Relaxed point defects in Fe3Al2Si3 (P-1)

Each is one defect in a periodic cell, named by the atoms that it adds and removes. Nearby atoms may have rearranged, and its site needn't be the most stable one. Unless it was free, the lattice is the bulk crystal's, which may come from another functional.

One interstitial Mg atom (Al16Fe24MgSi24, net moment 2 μB), relaxed in r2SCAN with the lattice free:
65
Lattice="5.8597 4.287 6.8093 -2.5224 -8.5797 -13.7282 -6.2301 -0.4421 -20.5701" pbc="T T T"
Al -5.268 -6.868 -27.08
Si -3.813 -4.967 -26.596
Fe -6.242 -5.004 -25.818
Fe -3.921 -3.728 -24.591
Si -5.065 -5.862 -24.161
Si -2.755 -5.497 -23.803
Si -2.865 -2.342 -22.94
Al -5.061 -3.926 -22.384
Si -3.895 -6.554 -21.319
Fe -1.703 -2.3 -20.97
Al -2.56 -4.542 -20.867
Al -3.988 -2.552 -20.215
Fe -4.857 -4.781 -20.145
Si -2.639 -0.525 -19.782
Fe -3.742 -6.993 -18.99
Fe -4.987 -0.722 -18.924
Al -1.489 -3.148 -18.714
Si -3.674 -4.8 -18.194
Fe -1.406 -5.614 -17.731
Fe -2.676 0.596 -17.695
Si -3.777 -1.551 -17.294
Si -1.489 -1.192 -16.945
Fe -2.639 -3.345 -16.549
Si -0.4 -4.175 -16.118
Si -1.653 1.991 -16.001
Al -2.492 -5.869 -15.519
Al -3.833 0.374 -15.526
Fe -0.273 -2.058 -15.301
Si -2.63 -2.292 -14.441
Fe 0.751 -4.214 -14.135
Fe -0.44 1.962 -14.081
Al -1.308 -0.261 -14.039
Al -1.518 -4.466 -13.384
Fe -2.321 -6.75 -13.277
Fe -3.599 -0.492 -13.274
Si -0.18 -2.427 -12.918
Fe -2.521 -2.577 -12.069
Al 1.015 -5.18 -11.94
Al -0.21 1.089 -11.848
Si -1.23 -6.69 -11.287
Si -2.461 -0.412 -11.298
Fe -0.16 -1.367 -10.765
Si -1.338 -3.5 -10.436
Si 1.011 -3.355 -10.317
Fe -0.189 -5.299 -9.684
Fe -1.39 0.969 -9.685
Si 0.95 0.272 -9.403
Al -1.687 -1.482 -8.796
Al 0.75 -1.894 -8.463
Fe 2.169 -3.95 -8.435
Fe 1.014 2.259 -8.439
Si -0.119 -4.213 -7.596
Fe 2.031 -0.001 -7.345
Al -0.234 -0.196 -6.621
Fe -1.089 -2.398 -6.508
Al 1.246 -2.478 -6.238
Si 1.109 1.802 -6.083
Mg 2.39 -0.68 -4.814
Si -0.106 -2.428 -4.259
Si -0.009 0.745 -3.599
Si 2.234 1.243 -3.135
Fe 1.023 -1.042 -2.696
Fe 3.471 0.281 -1.586
Si 1.099 0.077 -0.72
Al 2.435 2.076 -0.222
